Relaxed crystal structures

Ru2WO7 (Cmmm), relaxed in r2SCAN+rVV10:
{"group": "Cmmm", "cell": {"a": 7.091, "b": 10.132, "c": 3.543}, "sites": [["Ru", "4e", 0.25, 0.25, 0], ["W", "2c", 0.5, 0, 0.5], ["O", "2b", 0.5, 0, 0], ["O", "4i", 0, 0.2062, 0], ["O", "8q", 0.1941, 0.3643, 0.5]]}

Ru2WO7 (P-1), relaxed in r2SCAN+rVV10:
{"group": "P-1", "cell": {"a": 8.969, "b": 4.664, "c": 5.374, "alpha": 90.17, "beta": 92.79, "gamma": 75.37}, "sites": [["Ru", "1a", 0, 0, 0], ["Ru", "1g", 0, 0.5, 0.5], ["W", "2i", 0.3156, 0.8499, 0.6991], ["Ru", "2i", 0.2848, 0.3669, 0.1987], ["O", "2i", 0.0803, 0.2863, 0.1948], ["O", "2i", 0.0824, 0.1379, 0.6971], ["O", "2i", 0.2083, 0.5896, 0.5115], ["O", "2i", 0.2078, 0.7193, -0.007], ["O", "2i", 0.3496, 0.134, 0.9131], ["O", "2i", 0.3482, 1.0229, 0.4155], ["O", "2i", 0.5013, 0.5935, 0.7528]]}

Ru2WO7 (P21), relaxed in r2SCAN+rVV10:
{"group": "P2_1", "cell": {"a": 35.142, "b": 4.692, "c": 5.327, "beta": 94.17}, "sites": [["Ru", "2a", 0, 0.0001, 0.7498], ["Ru", "2a", 0.0717, 0.0002, 0.4455], ["Ru", "2a", 0.0717, 0.5, 0.9465], ["Ru", "2a", 0.1436, 0.0003, 0.1406], ["Ru", "2a", 0.1431, 0.5006, 0.642], ["Ru", "2a", 0.2153, 0.0028, 0.8305], ["Ru", "2a", 0.2147, 0.5007, 0.342], ["Ru", "2a", 0.2846, 0.5031, 0.0405], ["W", "2a", 0.2952, -0.0007, 0.5431], ["W", "2a", 0.4017, -0.0142, 0.6525], ["W", "2a", 0.3842, 0.4887, 0.1481], ["W", "2a", 0.5093, -0.0081, 0.7521], ["O", "2a", 0.0209, 0.3134, 0.9541], ["O", "2a", 0.0209, 0.1868, 0.4539], ["O", "2a", 0.0507, 0.6869, 0.2422], ["O", "2a", 0.0508, 0.8136, 0.742], ["O", "2a", 0.0925, 0.3139, 0.6492], ["O", "2a", 0.0928, 0.1865, 0.1492], ["O", "2a", 0.1225, 0.6865, 0.9385], ["O", "2a", 0.1226, 0.8147, 0.4376], ["O", "2a", 0.1642, 0.3177, 0.3429], ["O", "2a", 0.1644, 0.1851, 0.8415], ["O", "2a", 0.194, 0.6854, 0.6355], ["O", "2a", 0.1948, 0.818, 0.1351], ["O", "2a", 0.2346, 0.3251, 0.0356], ["O", "2a", 0.2356, 0.1825, 0.5352], ["O", "2a", 0.2669, 0.6908, 0.3527], ["O", "2a", 0.2667, 0.8187, 0.8313], ["O", "2a", 0.3017, 0.3005, 0.7554], ["O", "2a", 0.3016, 0.1884, 0.2551], ["O", "2a", 0.3408, 0.8452, 0.6003], ["O", "2a", 0.3385, 0.6408, 0.0978], ["O", "2a", 0.3792, 0.295, 0.4434], ["O", "2a", 0.3796, 0.1842, 0.9356], ["O", "2a", 0.4067, 0.6821, 0.8647], ["O", "2a", 0.407, 0.796, 0.3539], ["O", "2a", 0.4479, 0.1239, 0.6988], ["O", "2a", 0.4446, 0.354, 0.2012], ["O", "2a", 0.4864, 0.6826, 0.5459], ["O", "2a", 0.4867, 0.7952, 0.0351]]}

Ru2WO7 (P21/c), relaxed in r2SCAN+rVV10:
{"group": "P2_1/c", "cell": {"a": 9.784, "b": 4.637, "c": 10.129, "beta": 97.83}, "sites": [["W", "4e", 0.139, 0.0266, 0.2672], ["Ru", "4e", 0.2955, -0.0093, 0.5615], ["Ru", "4e", 0.431, -0.0022, 0.8547], ["O", "4e", 0.1457, 0.3352, 0.9393], ["O", "4e", 0.2788, 0.2995, 0.2357], ["O", "4e", 0.4189, 0.301, 0.526], ["O", "4e", 0.5504, 0.3096, 0.8165], ["O", "4e", 0.6993, 0.2958, 0.1097], ["O", "4e", 0.8197, 0.2971, 0.3712], ["O", "4e", 0.9935, 0.2725, 0.6864]]}

Ru2WO7 (P21/c), relaxed in r2SCAN+rVV10:
{"group": "P2_1/c", "cell": {"a": 17.774, "b": 4.571, "c": 5.443, "beta": 93.01}, "sites": [["Ru", "4e", 0.0719, -0.0007, 0.8503], ["Ru", "4e", 0.2138, 0.0049, 0.543], ["W", "4e", 0.3705, -0.0159, 0.2548], ["O", "4e", 0.0289, 0.6905, 0.6361], ["O", "4e", 0.1146, 0.3071, 0.0577], ["O", "4e", 0.1713, 0.697, 0.3328], ["O", "4e", 0.2574, 0.3063, 0.7565], ["O", "4e", 0.3156, 0.708, 0.0334], ["O", "4e", 0.3927, 0.2747, 0.4992], ["O", "4e", 0.4502, 0.7846, 0.2983]]}

Ru2WO7 (P21/c), relaxed in r2SCAN+rVV10:
{"group": "P2_1/c", "cell": {"a": 35.698, "b": 4.652, "c": 5.369, "beta": 93.82}, "sites": [["Ru", "4e", 0.0354, 0.0001, 0.8483], ["Ru", "4e", 0.106, 0.0002, 0.5443], ["Ru", "4e", 0.1767, -0.0013, 0.2398], ["Ru", "4e", 0.247, 0.0051, 0.9347], ["W", "4e", 0.3244, 0.9861, 0.6432], ["W", "4e", 0.4359, 1.03, 0.7756], ["O", "4e", 0.0146, 0.6886, 0.6422], ["O", "4e", 0.0852, 0.6885, 0.3387], ["O", "4e", 0.156, 0.688, 0.034], ["O", "4e", 0.2268, 0.6883, 0.7307], ["O", "4e", 0.0561, 0.3114, 0.0545], ["O", "4e", 0.1269, 0.3118, 0.7495], ["O", "4e", 0.1977, 0.3122, 0.4438], ["O", "4e", 0.2683, 0.3172, 0.1395], ["O", "4e", 0.299, 0.6905, 0.4387], ["O", "4e", 0.3338, 0.2972, 0.8724], ["O", "4e", 0.3668, 0.8239, 0.7093], ["O", "4e", 0.4104, 0.2816, 0.5347], ["O", "4e", 0.4401, 0.7191, 0.9993], ["O", "4e", 0.4788, 0.1788, 0.8089]]}

Ru2WO7 (P21/c), relaxed in r2SCAN+rVV10:
{"group": "P2_1/n", "cell": {"a": 17.472, "b": 4.627, "c": 5.374, "beta": 93.27}, "sites": [["Ru", "4e", 0.7512, 0.7652, -0.0098], ["Ru", "4e", 0.8911, 0.2678, 0.1966], ["W", "4e", 0.91, 0.7633, 0.6967], ["O", "4e", 0.7896, 0.096, 0.1971], ["O", "4e", 0.7922, 0.943, 0.6957], ["O", "4e", 0.8525, 0.4538, 0.5064], ["O", "4e", 0.8538, 0.583, 0.9888], ["O", "4e", 0.9252, 0.0649, 0.9082], ["O", "4e", 0.9247, 0.9527, 0.4112], ["O", "4e", -0.0002, 0.5858, 0.7517]]}

Ru2WO7 (Pc), relaxed in r2SCAN+rVV10:
{"group": "Pc", "cell": {"a": 34.821, "b": 4.719, "c": 5.341, "beta": 93.99}, "sites": [["Ru", "2a", 0, 0.7362, 0], ["Ru", "2a", 0.072, 0.7537, 0.6994], ["Ru", "2a", 0.1441, 0.7499, 0.3926], ["Ru", "2a", 0.2161, 0.75, 0.0851], ["Ru", "2a", 0.2882, 0.7501, 0.7782], ["Ru", "2a", 0.3602, 0.7499, 0.4704], ["Ru", "2a", 0.4321, 0.7494, 0.1617], ["Ru", "2a", 0.5035, 0.7484, 0.8486], ["W", "2a", 0.5796, 0.7415, 0.5379], ["W", "2a", 0.6849, 0.7591, 0.7211], ["W", "2a", 0.7917, 0.7397, 0.8281], ["W", "2a", 0.898, 0.7723, 0.8932], ["O", "2a", 0.0208, 0.0629, 0.2001], ["O", "2a", 0.0927, 0.0661, 0.902], ["O", "2a", 0.1649, 0.0637, 0.5947], ["O", "2a", 0.237, 0.0631, 0.2881], ["O", "2a", 0.3091, 0.0632, 0.9812], ["O", "2a", 0.3812, 0.0632, 0.6732], ["O", "2a", 0.4536, 0.065, 0.3625], ["O", "2a", 0.5268, 0.0784, 0.0444], ["O", "2a", 0.9841, 0.4475, 0.7791], ["O", "2a", 0.0517, 0.4275, 0.5033], ["O", "2a", 0.1231, 0.434, 0.1917], ["O", "2a", 0.1952, 0.4367, 0.8822], ["O", "2a", 0.2673, 0.4369, 0.5752], ["O", "2a", 0.3393, 0.4367, 0.2679], ["O", "2a", 0.4114, 0.4364, 0.9599], ["O", "2a", 0.4837, 0.4345, 0.6486], ["O", "2a", 0.5578, 0.4301, 0.3579], ["O", "2a", 0.5913, 0.0635, 0.7685], ["O", "2a", 0.6261, 0.6121, 0.6341], ["O", "2a", 0.6654, 0.0584, 0.4862], ["O", "2a", 0.692, 0.4315, 0.8959], ["O", "2a", 0.7327, 0.8815, 0.7499], ["O", "2a", 0.7719, 0.4429, 0.5927], ["O", "2a", 0.7986, 0.0671, 0.0043], ["O", "2a", 0.8394, 0.6172, 0.8563], ["O", "2a", 0.878, 0.0661, 0.6992], ["O", "2a", 0.9058, 0.4488, 0.1202], ["O", "2a", 0.9457, 0.8944, 0.9507]]}

Ru2WO7 (P21), relaxed in r2SCAN+rVV10:
{"group": "P2_1", "cell": {"a": 17.528, "b": 4.666, "c": 5.349, "beta": 93.99}, "sites": [["Ru", "2a", 0.0019, 0.0016, 0.747], ["Ru", "2a", 0.1456, 0.0036, 0.4383], ["Ru", "2a", 0.1428, 0.5, 0.9528], ["Ru", "2a", 0.284, 0.5028, 0.6441], ["W", "2a", 0.3048, -0.0011, 0.1452], ["W", "2a", 0.5157, 0.9822, 0.252], ["O", "2a", 0.0417, 0.3214, 0.953], ["O", "2a", 0.0424, 0.1817, 0.4513], ["O", "2a", 0.1014, 0.6837, 0.2442], ["O", "2a", 0.1031, 0.8215, 0.7424], ["O", "2a", 0.1834, 0.3307, 0.6432], ["O", "2a", 0.1853, 0.1805, 0.1422], ["O", "2a", 0.2471, 0.6906, 0.9536], ["O", "2a", 0.2481, 0.8184, 0.4352], ["O", "2a", 0.318, 0.3003, 0.3563], ["O", "2a", 0.3179, 0.1875, 0.8582], ["O", "2a", 0.3959, 0.8391, 0.2015], ["O", "2a", 0.3928, 0.6381, 0.6988], ["O", "2a", 0.4712, 0.2907, 0.043], ["O", "2a", 0.472, 0.1766, 0.5367]]}

Ru2WO7 (P21/c), relaxed in r2SCAN+rVV10:
{"group": "P2_1/c", "cell": {"a": 35.917, "b": 4.571, "c": 5.432, "beta": 97.49}, "sites": [["Ru", "4e", 0.0356, -0.0001, 0.3662], ["Ru", "4e", 0.1067, 0.5002, 0.5984], ["Ru", "4e", 0.1778, 0.0013, 0.8306], ["Ru", "4e", 0.2487, 0.5052, 1.0625], ["W", "4e", 0.3269, 0.0164, 0.3143], ["W", "4e", 0.4573, 0.5221, 0.3115], ["O", "4e", 0.0143, 0.1924, 0.646], ["O", "4e", 0.0568, 0.6924, 0.5865], ["O", "4e", 0.0854, 0.1924, 0.3784], ["O", "4e", 0.128, 0.6924, 0.3181], ["O", "4e", 0.1566, 0.1924, 0.1098], ["O", "4e", 0.1993, 0.6932, 1.0503], ["O", "4e", 0.2275, 0.1949, 0.8421], ["O", "4e", 0.2705, 0.693, 0.7865], ["O", "4e", 0.2994, 0.2079, 0.5789], ["O", "4e", 0.3379, 0.7252, 0.5643], ["O", "4e", 0.3666, 0.2158, 0.3787], ["O", "4e", 0.4169, 0.7124, 0.2961], ["O", "4e", 0.4472, 0.2315, 0.5481], ["O", "4e", 0.485, 0.7138, 0.6182]]}
